Relaxed point defects in LaTiO2N (I212121)

Each is one defect in a periodic cell, named by the atoms that it adds and removes. Nearby atoms may have rearranged, and its site needn't be the most stable one. Unless it was free, the lattice is the bulk crystal's, which may come from another functional.

O in place of one Ti atom (La12N12O25Ti11, charge -3, atomic moments summing to 0.8 μB), loosely relaxed in r2SCAN:
60
Lattice="0 -5.6289 7.7782 0 5.6289 7.7782 -8.421 2.8145 3.8891" pbc="T T T"
Ti -1.534 -0.074 1.965
O -0.105 -1.465 2.334
O -4.223 2.434 3.734
O -1.414 0.488 3.893
La -4.155 0.07 4.016
O -2.763 -1.458 5.542
N -5.777 1.476 5.745
Ti -1.295 -0.007 5.84
O -2.766 1.16 6.229
O -5.177 1.819 6.852
La -1.608 2.765 7.63
O -4.287 -2.412 7.731
O -6.853 -0.33 7.698
La -7.11 2.809 7.675
La -1.37 -2.897 7.764
O -1.217 -0.472 7.779
O -6.988 5.216 7.783
O -1.417 5.206 7.773
La -4.169 -0.046 7.911
O -3.939 3.456 7.986
N -8.407 1.4 9.321
N -2.801 -4.226 9.371
O -0.001 -4.238 9.407
N -2.774 1.429 9.415
O -5.643 1.56 9.495
Ti -4.08 -2.886 9.696
Ti -7.126 0.028 9.682
Ti -1.492 -0.029 9.723
Ti -4.111 2.843 9.72
Ti -7.11 5.614 9.723
N -8.365 -1.39 9.908
N -2.771 -1.403 9.89
O -5.556 -1.275 10.024
N -8.399 4.227 9.965
O -5.584 4.311 10.129
O -0.02 -1.355 10.162
N -2.812 4.286 10.181
O -7.197 0.445 11.634
O -1.372 0.44 11.638
La -6.971 2.811 11.582
O -7.07 6.092 11.643
La -6.846 -2.71 11.661
La -1.452 -2.738 11.678
O -4.123 2.351 11.697
La -1.473 2.833 11.689
La -4.161 -0.158 11.783
N -5.681 -1.283 13.237
O -2.654 -1.333 13.209
O -8.389 4.211 13.227
N -5.618 4.235 13.247
Ti -7.029 5.507 13.505
Ti -6.925 -0.039 13.586
Ti -1.255 -0.047 13.622
Ti -4.331 2.792 13.581
N -5.636 1.445 13.828
O -2.783 1.413 13.963
La -4.226 0.037 15.502
La -7.009 2.774 15.541
O -5.636 1.463 17.101
N -8.387 1.415 17.19

N in place of one O atom (La12N13O23Ti12, charge -1), relaxed in r2SCAN:
60
Lattice="0 -5.6289 7.7782 0 5.6289 7.7782 -8.421 2.8145 3.8891" pbc="T T T"
Ti -1.518 -0.006 1.948
O -0.008 -1.397 2.297
O -1.44 0.427 3.893
O -4.221 2.4 3.882
O -2.798 -1.418 5.474
N -0.001 -1.384 5.534
Ti -1.294 -0.004 5.832
Ti -4.317 2.823 5.834
N -0.018 -4.222 6.071
N -5.613 1.411 6.104
N -0.01 1.416 6.108
O -2.815 1.398 6.199
O -7.032 -0.422 7.744
La -1.387 -2.863 7.775
O -4.205 -2.39 7.775
O -1.398 -0.429 7.782
La -4.221 0.043 7.777
La -7.02 2.792 7.764
La -1.401 2.776 7.772
O -4.19 3.235 7.784
O -7.02 5.209 7.807
O -1.408 5.213 7.782
O -5.608 1.411 9.33
N -2.812 -4.229 9.445
O -0.01 -4.242 9.421
N -2.811 1.402 9.444
O -0.012 1.411 9.37
Ti -4.094 -2.821 9.714
Ti -1.515 -0.003 9.727
Ti -4.096 2.811 9.724
Ti -7.125 5.631 9.718
Ti -7.103 0.035 9.781
O -5.606 -1.419 10.029
N -2.802 -1.415 9.991
N -2.804 4.212 10.005
O -0.003 -1.39 10.119
O -5.603 4.232 10.075
La -1.386 -2.771 11.67
La -7.017 -2.743 11.665
La -4.221 -0.052 11.669
N -7.027 0.389 11.666
O -1.439 0.418 11.666
O -4.227 2.381 11.66
La -7.019 2.856 11.666
La -1.371 2.853 11.675
La -4.207 5.59 11.669
O -7.027 6.065 11.669
O -2.799 -1.428 13.258
N -5.603 4.233 13.334
N -5.597 -1.406 13.374
Ti -6.929 0.032 13.549
Ti -1.292 0.01 13.61
Ti -4.319 2.808 13.613
Ti -6.906 5.631 13.617
N -5.613 1.428 13.906
O -2.82 1.399 13.965
La -4.237 0.037 15.55
La -7.007 2.79 15.575
N -8.42 1.415 17.232
O -5.606 1.405 17.151

N in place of one La atom (La11N13O24Ti12, charge +2), loosely relaxed in r2SCAN:
60
Lattice="0 -5.6289 7.7782 0 5.6289 7.7782 -8.421 2.8145 3.8891" pbc="T T T"
N -2.881 1.312 1.849
Ti -1.471 0.016 1.933
O -1.458 0.238 3.936
La -1.403 2.706 3.877
O -4.029 2.495 3.99
O -2.984 -1.23 5.635
N -0.19 4.032 5.618
N -0.143 -1.623 5.717
Ti -1.254 -0.06 5.875
Ti -4.136 2.578 5.91
N -5.43 1.243 6.146
O -8.37 1.432 6.179
O -2.647 1.588 6.251
La -7.076 2.81 7.739
O -4.455 3.289 7.683
O -6.846 5.226 7.706
La -1.452 -2.843 7.821
O -4.06 -2.639 7.793
O -1.395 -0.362 7.825
La -4.108 -0.151 7.78
O -1.548 5.354 7.77
O -7.209 -0.382 7.856
La -1.225 2.877 7.88
La -4.229 5.702 7.884
O -5.788 1.568 9.431
N -2.93 1.305 9.543
O -0.112 1.512 9.45
O -0.162 -3.944 9.68
O -5.336 -1.153 9.737
Ti -6.986 0.157 9.709
Ti -4.111 2.888 9.675
Ti -4.089 -2.809 9.828
Ti -1.501 0.055 9.764
N -8.284 4.063 9.846
Ti -7.093 5.678 9.764
N -2.722 4.128 9.857
N -2.627 -1.514 9.977
O -5.487 4.34 10.031
N -8.012 -1.742 10.309
N -7.339 -2.159 11.241
La -4.235 0.086 11.564
O -4.245 2.539 11.642
O -6.879 0.366 11.694
O -1.225 0.389 11.732
La -1.424 2.861 11.664
La -6.988 2.955 11.682
La -4.225 5.596 11.658
O -7.012 5.747 11.702
N -6.686 -2.447 12.136
O -3.069 -1.162 13.355
Ti -1.469 -0.155 13.612
Ti -7.057 0.226 13.638
Ti -4.29 2.782 13.622
N -5.735 4.05 13.583
Ti -6.908 5.639 13.635
O -2.46 1.63 13.743
N -5.36 1.131 13.767
O -8.15 1.637 13.897
La -6.96 2.861 15.691
O -5.682 1.47 17.225

N in place of one La atom (La11N13O24Ti12, charge -4), loosely relaxed in r2SCAN:
60
Lattice="0 -5.6289 7.7782 0 5.6289 7.7782 -8.421 2.8145 3.8891" pbc="T T T"
Ti -1.518 -0.063 1.912
O -0.023 -1.411 2.31
O -3.996 2.298 3.836
O -1.457 0.375 3.873
N -0.121 -1.497 5.504
O -2.914 -1.343 5.464
Ti -4.368 2.79 5.743
Ti -1.325 -0.074 5.797
N -5.556 1.302 6.125
O -2.763 1.461 6.121
N -5.693 4.112 6.288
O -4.195 -2.466 7.739
O -7.075 -0.426 7.731
O -1.426 -0.443 7.741
La -1.44 2.75 7.727
La -4.195 5.593 7.736
La -1.385 -2.91 7.769
La -4.278 -0.022 7.782
La -7.119 2.752 7.768
O -3.955 3.112 7.786
O -1.582 5.212 7.765
O -7.231 5.352 7.803
O -0.129 1.474 9.339
N -2.888 -4.312 9.407
O -5.725 1.553 9.358
N -2.895 1.287 9.499
O -0.2 -4.051 9.564
Ti -4.114 -2.913 9.726
Ti -7.14 -0.116 9.732
Ti -1.512 -0.069 9.695
Ti -4.117 2.777 9.66
Ti -7.156 5.626 9.719
O -5.434 -1.162 9.809
N -8.404 -1.468 9.869
N -2.695 -1.541 9.919
O -5.539 4.298 9.891
N -8.385 4.132 9.971
N -2.77 4.162 10.026
La -1.386 -2.844 11.617
La -4.168 -0.015 11.571
O -7.224 0.48 11.594
O -4.249 2.433 11.633
La -4.248 5.552 11.632
O -6.957 5.854 11.643
O -1.425 0.335 11.65
La -1.417 2.78 11.656
La -7.065 2.853 11.673
N -5.764 -1.52 12.673
O -2.969 -1.298 13.265
N -0.147 -1.515 13.389
N -5.713 4.123 13.384
Ti -6.939 -0.126 13.525
Ti -6.937 5.675 13.544
Ti -1.283 -0.052 13.638
Ti -4.364 2.756 13.599
N -5.537 1.264 13.78
O -2.74 1.497 13.892
O -8.295 1.569 13.879
La -7.027 2.73 15.588
O -5.653 1.445 17.078

N in place of one La atom (La11N13O24Ti12, charge -6), loosely relaxed in r2SCAN:
60
Lattice="0 -5.6289 7.7782 0 5.6289 7.7782 -8.421 2.8145 3.8891" pbc="T T T"
Ti -1.543 -0.05 1.912
O -0.039 -1.424 2.197
La -1.282 2.779 3.849
O -1.389 0.361 3.887
O -4.284 2.399 3.89
O -2.801 -1.505 5.405
N -0.005 -1.392 5.534
Ti -1.28 -0.098 5.815
Ti -4.339 2.768 5.845
N -0.052 -4.199 6.116
O -2.869 1.257 6.084
N -5.505 4.162 6.057
N -0.036 1.392 6.155
N -5.608 1.34 6.256
O -3.927 -2.588 7.709
O -7.321 -0.413 7.662
La -1.466 2.724 7.688
La -7.072 2.775 7.702
La -1.499 -2.947 7.768
O -1.64 -0.444 7.776
La -4.246 -0.067 7.834
O -3.907 3.066 7.821
O -7.146 5.204 7.832
O -1.642 5.204 7.78
La -4.345 5.55 7.766
O -0.072 1.364 9.242
O -5.578 -1.467 9.254
O -5.662 1.418 9.349
O -0.131 -4.12 9.539
N -2.899 -4.306 9.563
Ti -1.471 -0.112 9.703
N -2.821 1.319 9.651
Ti -4.066 2.737 9.745
Ti -7.126 5.652 9.723
Ti -4.184 -2.861 9.787
O -5.539 4.221 9.862
N -2.801 -1.493 10.032
Ti -6.995 -0.107 10.024
N -2.779 4.165 10.087
O -0.035 -1.35 10.188
N -6.041 -0.579 11.597
La -6.967 2.961 11.622
O -1.284 0.358 11.689
O -7.805 0.825 11.727
O -4.394 2.462 11.656
La -1.28 2.799 11.695
La -4.172 5.562 11.692
O -6.802 5.78 11.66
La -3.936 -0.017 11.826
O -2.701 -1.615 13.272
Ti -6.916 -0.114 13.275
N -5.605 4.194 13.542
Ti -4.373 2.749 13.636
Ti -6.911 5.689 13.607
Ti -1.202 0.002 13.684
O -2.865 1.249 13.786
N -5.677 1.365 13.834
La -7.031 2.808 15.608
O -5.604 1.35 17.05
N -8.413 1.367 17.301

N in place of one La atom (La11N13O24Ti12, charge -3, atomic moments summing to 0.7 μB), loosely relaxed in r2SCAN:
60
Lattice="0 -5.6289 7.7782 0 5.6289 7.7782 -8.421 2.8145 3.8891" pbc="T T T"
Ti -1.511 -0.065 1.909
O -0.004 -1.399 2.31
O -3.983 2.281 3.843
O -1.463 0.375 3.871
N -0.116 -1.49 5.497
O -2.919 -1.343 5.483
Ti -1.32 -0.074 5.798
Ti -4.318 2.726 5.753
N -5.535 1.304 6.113
O -2.758 1.477 6.131
N -5.75 4.072 6.188
O -4.214 -2.482 7.744
O -7.051 -0.404 7.739
O -1.413 -0.433 7.745
La -1.423 2.759 7.735
La -4.194 5.597 7.742
La -1.396 -2.906 7.762
La -4.284 -0.043 7.789
La -7.127 2.75 7.804
O -3.965 3.134 7.777
O -1.582 5.211 7.76
O -7.215 5.34 7.802
N -2.899 -4.328 9.395
O -0.129 1.483 9.367
O -5.721 1.557 9.363
N -2.904 1.275 9.506
O -0.198 -4.04 9.552
Ti -4.113 -2.919 9.728
Ti -7.14 -0.111 9.74
Ti -1.511 -0.067 9.692
Ti -4.118 2.78 9.655
Ti -7.156 5.637 9.72
O -5.428 -1.154 9.825
N -2.692 -1.55 9.911
N -8.401 -1.468 9.854
O -5.532 4.296 9.885
N -8.382 4.131 9.96
N -2.755 4.148 10.019
La -4.143 -0.002 11.544
La -1.384 -2.846 11.622
O -1.441 0.329 11.647
O -7.24 0.496 11.603
O -4.263 2.436 11.636
La -4.243 5.535 11.618
O -6.96 5.835 11.649
La -1.406 2.781 11.655
La -7.06 2.868 11.658
N -5.774 -1.542 12.66
O -2.998 -1.281 13.262
N -0.153 -1.517 13.39
N -5.715 4.116 13.396
Ti -6.982 -0.046 13.542
Ti -6.94 5.67 13.546
Ti -1.293 -0.05 13.636
Ti -4.358 2.767 13.598
N -5.538 1.244 13.785
O -2.743 1.5 13.89
O -8.284 1.561 13.899
La -7.022 2.755 15.61
O -5.662 1.442 17.091

N in place of one La atom (La11N13O24Ti12, charge -5, atomic moments summing to 0.8 μB), loosely relaxed in r2SCAN:
60
Lattice="0 -5.6289 7.7782 0 5.6289 7.7782 -8.421 2.8145 3.8891" pbc="T T T"
Ti -1.533 -0.061 1.919
O -0.026 -1.425 2.221
La -1.297 2.768 3.848
La -4.157 -0.061 3.922
O -1.41 0.355 3.89
O -4.267 2.408 3.883
O -2.792 -1.519 5.412
Ti -1.272 -0.099 5.809
Ti -4.336 2.774 5.837
N -5.496 4.184 5.991
N -0.079 -4.192 6.079
O -2.85 1.264 6.098
N -0.03 1.39 6.138
N -5.604 1.347 6.242
O -3.934 -2.574 7.715
O -7.27 -0.408 7.708
La -1.465 2.719 7.7
La -7.056 2.762 7.716
La -1.49 -2.944 7.769
O -1.586 -0.455 7.775
La -4.245 -0.061 7.827
O -3.93 3.081 7.812
O -7.122 5.193 7.817
O -1.621 5.203 7.778
La -4.329 5.553 7.767
O -5.563 -1.456 9.345
O -5.656 1.408 9.345
O -0.069 1.378 9.275
N -8.418 1.406 9.411
N -2.896 -4.322 9.545
O -0.163 -4.103 9.556
N -2.826 1.319 9.622
Ti -1.477 -0.11 9.711
Ti -4.076 2.742 9.736
Ti -7.12 5.654 9.729
Ti -4.161 -2.877 9.773
Ti -7.049 -0.112 9.916
O -5.54 4.221 9.88
N -2.795 -1.488 10.031
N -2.781 4.154 10.078
O -0.019 -1.364 10.167
N -6.21 -0.555 11.643
La -6.957 2.992 11.637
O -1.318 0.339 11.681
O -7.712 0.809 11.713
O -4.389 2.43 11.653
La -1.289 2.788 11.678
O -6.816 5.784 11.666
La -3.955 -0.016 11.822
O -2.71 -1.592 13.256
Ti -6.946 -0.091 13.396
N -5.595 4.2 13.535
Ti -4.365 2.756 13.632
Ti -6.906 5.694 13.609
Ti -1.222 -0.025 13.675
O -2.886 1.23 13.775
N -5.678 1.379 13.856
La -7.025 2.798 15.609
O -5.605 1.353 17.051
N -8.414 1.366 17.283

N in place of one Ti atom (La12N13O24Ti11, charge +1), loosely relaxed in r2SCAN:
60
Lattice="0 -5.6289 7.7782 0 5.6289 7.7782 -8.421 2.8145 3.8891" pbc="T T T"
Ti -1.483 0 1.945
O -4.102 2.334 3.755
La -4.168 -0.02 3.899
O -1.361 0.404 3.912
La -1.629 2.847 4
O -2.768 -1.453 5.527
N -5.467 3.957 5.587
N -5.377 2.808 5.83
Ti -1.338 0.006 5.893
N -5.454 1.659 6.073
O -8.28 1.444 6.18
O -2.774 1.213 6.261
La -1.424 -2.869 7.746
O -4.224 -2.407 7.747
O -6.896 -0.312 7.734
La -1.626 2.781 7.67
O -1.244 -0.446 7.824
La -4.224 0.006 7.833
O -6.902 5.167 7.76
O -1.351 5.222 7.756
La -7.17 2.789 7.946
O -4.117 3.287 7.913
N -2.746 -4.239 9.385
O -5.599 1.429 9.443
N -8.393 1.384 9.501
N -2.801 1.387 9.486
Ti -4.117 -2.868 9.741
Ti -7.109 -0.001 9.724
Ti -1.55 -0.003 9.723
Ti -4.115 2.864 9.707
Ti -7.115 5.627 9.722
N -8.391 -1.389 9.935
N -2.799 -1.396 9.95
O -5.6 -1.432 10.015
N -8.399 4.219 9.968
O -5.6 4.221 10.109
N -2.74 4.232 10.054
La -7.178 -2.798 11.503
La -4.227 -0.009 11.611
O -1.263 0.444 11.624
La -6.969 2.808 11.612
O -6.91 0.314 11.713
O -4.206 2.404 11.702
La -1.427 2.866 11.7
O -6.913 6.085 11.683
O -2.783 -1.212 13.193
O -8.385 4.252 13.224
O -8.291 -1.438 13.269
N -5.593 4.284 13.35
Ti -7.077 5.493 13.537
Ti -1.341 -0.01 13.552
Ti -4.3 2.812 13.614
Ti -7.079 0.134 13.688
N -5.589 1.336 13.863
O -2.766 1.455 13.93
O -8.378 1.38 14.008
La -4.167 0.011 15.543
La -6.967 2.82 15.614
O -5.602 1.407 17.12
N -8.402 1.404 17.249

N in place of one Ti atom (La12N13O24Ti11, charge -1), loosely relaxed in r2SCAN:
60
Lattice="0 -5.6289 7.7782 0 5.6289 7.7782 -8.421 2.8145 3.8891" pbc="T T T"
Ti -1.517 0 1.945
O -0.042 -1.415 2.331
O -4.085 2.349 3.702
La -4.165 0.02 3.937
O -1.395 0.45 3.907
O -2.758 -1.458 5.5
N -5.702 3.937 5.668
N -5.036 2.812 5.829
Ti -1.296 0.012 5.856
N -5.697 1.685 5.99
O -2.76 1.19 6.282
O -4.223 -2.345 7.729
O -6.891 -0.307 7.742
La -1.573 2.75 7.704
La -1.425 -2.851 7.763
O -1.207 -0.433 7.822
La -4.242 0.095 7.775
La -7.068 2.757 7.82
O -6.954 5.153 7.781
O -1.383 5.176 7.762
O -4.111 3.273 7.968
N -2.809 -4.259 9.332
O -0.047 -4.207 9.341
O -5.594 1.423 9.422
N -8.377 1.39 9.477
N -2.766 1.403 9.496
Ti -4.115 -2.863 9.692
Ti -7.106 -0.002 9.724
Ti -1.524 -0.002 9.723
Ti -7.115 5.627 9.722
Ti -4.114 2.856 9.757
N -2.768 -1.403 9.943
N -8.384 -1.388 9.965
O -5.599 -1.438 10.035
N -8.409 4.231 9.989
O -5.623 4.219 10.15
N -2.809 4.254 10.105
La -7.087 -2.764 11.629
O -1.215 0.433 11.624
La -1.571 -2.752 11.741
La -4.241 -0.101 11.673
O -6.895 0.304 11.705
O -4.219 2.341 11.717
La -6.992 2.823 11.653
La -1.418 2.853 11.679
O -6.964 6.098 11.663
O -2.761 -1.196 13.172
O -8.343 4.285 13.239
N -5.59 4.276 13.33
Ti -6.987 5.607 13.549
Ti -1.298 -0.016 13.587
Ti -4.302 2.811 13.612
Ti -6.987 0.019 13.675
N -5.588 1.349 13.892
O -2.762 1.452 13.95
O -8.341 1.345 13.988
La -4.165 -0.027 15.513
La -6.988 2.805 15.572
O -5.618 1.403 17.079
N -8.404 1.399 17.23

N in place of one Ti atom (La12N13O24Ti11, charge -3), loosely relaxed in r2SCAN:
60
Lattice="0 -5.6289 7.7782 0 5.6289 7.7782 -8.421 2.8145 3.8891" pbc="T T T"
Ti -1.527 0.008 1.941
O -0.036 -1.395 2.374
O -3.958 2.315 3.681
O -1.429 0.496 3.885
La -4.125 0.013 3.964
O -2.735 -1.475 5.469
N -5.798 3.981 5.718
Ti -1.281 0.009 5.84
N -5.095 2.816 5.777
N -5.778 1.649 5.925
N -0.003 1.4 6.082
O -2.783 1.164 6.275
O -4.221 -2.331 7.738
La -1.509 2.707 7.725
La -1.396 -2.839 7.77
O -6.918 -0.418 7.794
O -1.223 -0.427 7.801
La -4.237 0.091 7.784
La -7.007 2.802 7.833
O -1.394 5.12 7.78
O -7.069 5.206 7.817
O -4.098 3.286 7.983
N -2.803 -4.268 9.276
O -0.058 -4.218 9.307
N -8.378 1.394 9.414
O -5.58 1.406 9.378
N -2.765 1.4 9.494
Ti -4.097 -2.861 9.694
Ti -7.107 0.001 9.728
Ti -1.485 -0.003 9.721
Ti -7.115 5.628 9.727
Ti -4.088 2.85 9.761
N -2.771 -1.395 9.932
N -8.394 -1.386 10.024
O -5.589 -1.448 10.105
O -5.63 4.215 10.144
N -2.797 4.245 10.129
La -7.066 -2.806 11.627
O -1.242 0.43 11.643
O -7.111 6.048 11.636
La -1.516 -2.717 11.721
La -4.249 -0.094 11.662
O -6.928 0.419 11.661
O -4.221 2.327 11.712
La -1.375 2.844 11.669
La -7.005 2.877 11.716
O -2.795 -1.16 13.191
N -0.002 -1.396 13.349
O -8.373 4.255 13.266
N -5.549 4.291 13.324
Ti -6.922 -0.101 13.628
Ti -1.289 -0.007 13.599
Ti -4.309 2.81 13.615
Ti -6.913 5.732 13.599
N -5.556 1.343 13.901
O -8.376 1.379 13.973
O -2.745 1.468 13.98
La -4.138 -0.034 15.477
La -7.007 2.753 15.519
O -5.623 1.411 17.12

N in place of one Ti atom (La12N13O24Ti11, charge -2, atomic moments summing to 0.8 μB), loosely relaxed in r2SCAN:
60
Lattice="0 -5.6289 7.7782 0 5.6289 7.7782 -8.421 2.8145 3.8891" pbc="T T T"
Ti -1.525 -0.001 1.944
O -0.042 -1.407 2.356
O -4.049 2.336 3.694
O -1.402 0.478 3.896
La -4.153 0.017 3.951
O -2.743 -1.466 5.482
N -5.752 3.957 5.693
N -5.068 2.812 5.828
Ti -1.298 0.008 5.85
N -5.749 1.667 5.967
O -2.779 1.174 6.279
O -4.216 -2.342 7.734
La -1.547 2.727 7.719
La -1.403 -2.844 7.771
O -6.909 -0.373 7.773
O -1.218 -0.428 7.81
La -4.239 0.086 7.785
La -7.065 2.785 7.843
O -1.393 5.147 7.772
O -7.012 5.178 7.806
O -4.071 3.289 7.974
N -2.804 -4.26 9.315
O -0.046 -4.221 9.316
N -8.384 1.39 9.445
O -5.586 1.422 9.387
N -2.766 1.397 9.502
Ti -4.107 -2.861 9.692
Ti -7.107 -0.001 9.724
Ti -1.497 -0.001 9.722
Ti -7.124 5.629 9.723
Ti -4.106 2.858 9.756
N -2.767 -1.399 9.937
N -8.387 -1.39 9.998
N -8.418 4.221 9.982
O -5.588 -1.431 10.067
O -5.623 4.214 10.14
N -2.803 4.255 10.125
La -7.079 -2.791 11.605
O -1.227 0.426 11.636
O -7.026 6.075 11.641
La -1.545 -2.729 11.723
La -4.239 -0.091 11.663
O -6.914 0.37 11.674
O -4.212 2.337 11.713
La -1.399 2.843 11.672
La -7.005 2.855 11.698
O -2.777 -1.182 13.173
O -8.353 4.273 13.249
N -5.563 4.286 13.334
Ti -6.935 -0.071 13.642
Ti -1.3 -0.011 13.594
Ti -4.309 2.813 13.612
Ti -6.935 5.697 13.582
N -5.564 1.339 13.888
O -8.352 1.352 13.98
O -2.747 1.457 13.967
La -4.157 -0.021 15.499
La -7.006 2.772 15.528
O -5.622 1.411 17.092
N -8.416 1.406 17.236

La in place of one O atom (La13N12O23Ti12, charge +3), relaxed in r2SCAN:
60
Lattice="0 -5.6289 7.7782 0 5.6289 7.7782 -8.421 2.8145 3.8891" pbc="T T T"
Ti -1.485 -0.059 1.929
O -1.268 0.242 3.88
O -4.3 2.409 3.898
La -3.929 0.021 3.995
La -1.502 2.743 3.963
O -2.718 -1.624 5.547
Ti -4.274 2.806 5.839
Ti -1.18 0.001 5.92
O -2.807 1.33 5.999
O -8.349 1.443 5.996
N -0.061 -4.154 6.109
N -5.577 1.384 6.131
La -1.958 -3.158 7.567
O -4.328 -2.534 7.738
O -7.155 -0.324 7.696
O -4.119 3.175 7.743
O -1.445 5.339 7.75
O -1.682 -0.448 7.757
La -4.115 -0.018 7.755
La -6.996 2.605 7.804
La -1.331 2.778 7.764
O -6.837 5.062 7.926
La -4.256 5.546 7.958
O -5.507 1.445 9.361
N -2.682 1.451 9.458
N -2.898 -4.271 9.57
Ti -7.084 -0.1 9.591
Ti -3.973 2.729 9.649
N -8.253 1.443 9.675
Ti -7.118 5.813 9.708
Ti -4.177 -2.837 9.792
Ti -1.543 -0.044 9.82
N -2.68 4.198 9.905
N -2.881 -1.427 9.971
N -8.405 4.289 9.974
O -5.307 4.559 9.967
O -5.677 -1.283 10.202
O -0.07 -1.538 10.532
La -6.533 3.363 11.321
O -4.167 2.502 11.602
O -7.038 5.969 11.649
La -7.04 -2.765 11.655
O -1.463 0.483 11.704
La -1.399 2.896 11.665
La -4.186 -0.009 11.751
La -8.132 1.279 12.17
O -8.392 -1.126 13.07
O -8.254 3.775 13.147
N -5.611 -1.452 13.35
O -2.781 -1.495 13.271
N -0.035 -1.37 13.355
N -5.495 4.315 13.353
N -5.875 1.409 13.525
Ti -4.429 2.777 13.529
Ti -1.335 -0.036 13.574
Ti -6.83 5.703 13.567
O -3.069 1.197 13.848
Ti -6.883 -0.213 13.93
La -7.074 2.837 15.449
O -5.766 1.583 17.156

La in place of one O atom (La13N12O23Ti12, charge +5), loosely relaxed in r2SCAN:
60
Lattice="0 -5.6289 7.7782 0 5.6289 7.7782 -8.421 2.8145 3.8891" pbc="T T T"
Ti -1.473 -0.068 1.941
O -1.425 0.29 3.901
O -4.115 2.478 3.927
La -1.485 2.814 3.892
La -3.988 0.019 3.966
O -2.783 -1.541 5.721
O -2.719 4.103 5.672
Ti -1.189 0 5.842
Ti -4.255 2.763 5.866
N -5.597 1.412 6.021
N -0.04 -4.094 6.089
O -2.798 1.301 6.177
O -8.323 1.502 6.213
La -2.061 -3.096 7.639
O -4.455 -2.617 7.732
O -6.849 -0.434 7.696
La -4.13 -0.079 7.673
O -1.192 -0.469 7.798
La -1.419 2.8 7.754
O -4.363 3.08 7.815
O -1.3 5.348 7.773
La -6.944 2.705 7.879
O -6.748 5.225 7.906
La -4.21 5.486 7.997
Ti -6.998 -0.168 9.445
N -2.815 1.356 9.359
N -2.907 -4.292 9.55
N -8.315 1.392 9.5
Ti -1.523 -0.021 9.725
Ti -4.049 2.704 9.719
Ti -7.148 5.835 9.707
Ti -4.202 -2.839 9.81
N -2.891 -1.416 9.791
O -5.699 1.439 9.767
N -2.682 4.155 9.802
N -8.413 4.294 9.853
O -5.394 4.478 10.053
O -0.097 -1.466 10.168
O -5.693 -1.275 10.282
La -6.764 3.461 11.488
O -3.99 2.545 11.643
La -7.033 -2.799 11.68
O -1.535 0.395 11.675
La -1.417 2.862 11.67
O -7.184 5.979 11.661
La -4.097 -0.002 11.76
La -7.887 0.87 11.828
O -8.336 -1.183 13.139
N -0.014 -1.33 13.231
N -5.553 -1.417 13.342
N -5.894 1.411 13.302
N -5.542 4.313 13.3
O -8.411 4.225 13.401
Ti -4.443 2.787 13.498
Ti -1.309 -0.008 13.597
Ti -6.917 5.732 13.572
Ti -6.793 -0.226 13.913
O -3.064 1.189 13.885
La -7.082 2.746 15.368
O -5.761 1.585 17.324

La in place of one O atom (La13N12O23Ti12, charge +4, atomic moments summing to 0.8 μB), loosely relaxed in r2SCAN:
60
Lattice="0 -5.6289 7.7782 0 5.6289 7.7782 -8.421 2.8145 3.8891" pbc="T T T"
Ti -1.476 -0.059 1.931
O -1.295 0.249 3.896
O -4.262 2.415 3.916
La -1.491 2.761 3.934
La -3.93 0.017 3.987
O -2.733 -1.62 5.571
Ti -4.257 2.796 5.849
Ti -1.176 0.012 5.902
O -8.342 1.459 6.033
N -0.068 -4.137 6.119
O -2.796 1.314 6.066
N -5.576 1.391 6.135
La -1.998 -3.161 7.595
O -4.361 -2.561 7.741
O -7.154 -0.364 7.686
La -4.094 -0.041 7.744
O -1.582 -0.525 7.784
La -6.967 2.631 7.831
La -1.346 2.791 7.761
O -4.17 3.167 7.762
O -1.429 5.346 7.751
O -6.851 5.109 7.922
La -4.236 5.545 7.977
O -5.525 1.424 9.417
N -2.692 1.447 9.424
Ti -7.073 -0.132 9.541
N -2.893 -4.266 9.59
N -8.252 1.442 9.653
Ti -3.995 2.734 9.663
Ti -7.12 5.835 9.704
Ti -4.179 -2.824 9.799
Ti -1.546 -0.004 9.809
N -2.679 4.195 9.888
N -2.91 -1.393 9.951
N -8.409 4.286 9.965
O -5.324 4.539 9.967
O -5.696 -1.281 10.235
O -0.127 -1.515 10.414
La -6.576 3.424 11.382
O -4.147 2.521 11.603
La -7.04 -2.771 11.657
O -1.487 0.479 11.691
La -1.403 2.909 11.672
O -7.052 5.966 11.654
La -4.16 -0.009 11.76
La -8.045 1.158 12.083
O -8.37 -1.153 13.076
O -8.288 3.827 13.161
O -2.757 -1.511 13.303
N -0.031 -1.355 13.321
N -5.589 -1.45 13.354
N -5.503 4.317 13.37
N -5.893 1.406 13.452
Ti -4.421 2.786 13.521
Ti -1.33 -0.023 13.579
Ti -6.837 5.723 13.581
O -3.076 1.192 13.844
Ti -6.849 -0.24 13.921
La -7.084 2.805 15.391
O -5.768 1.589 17.19
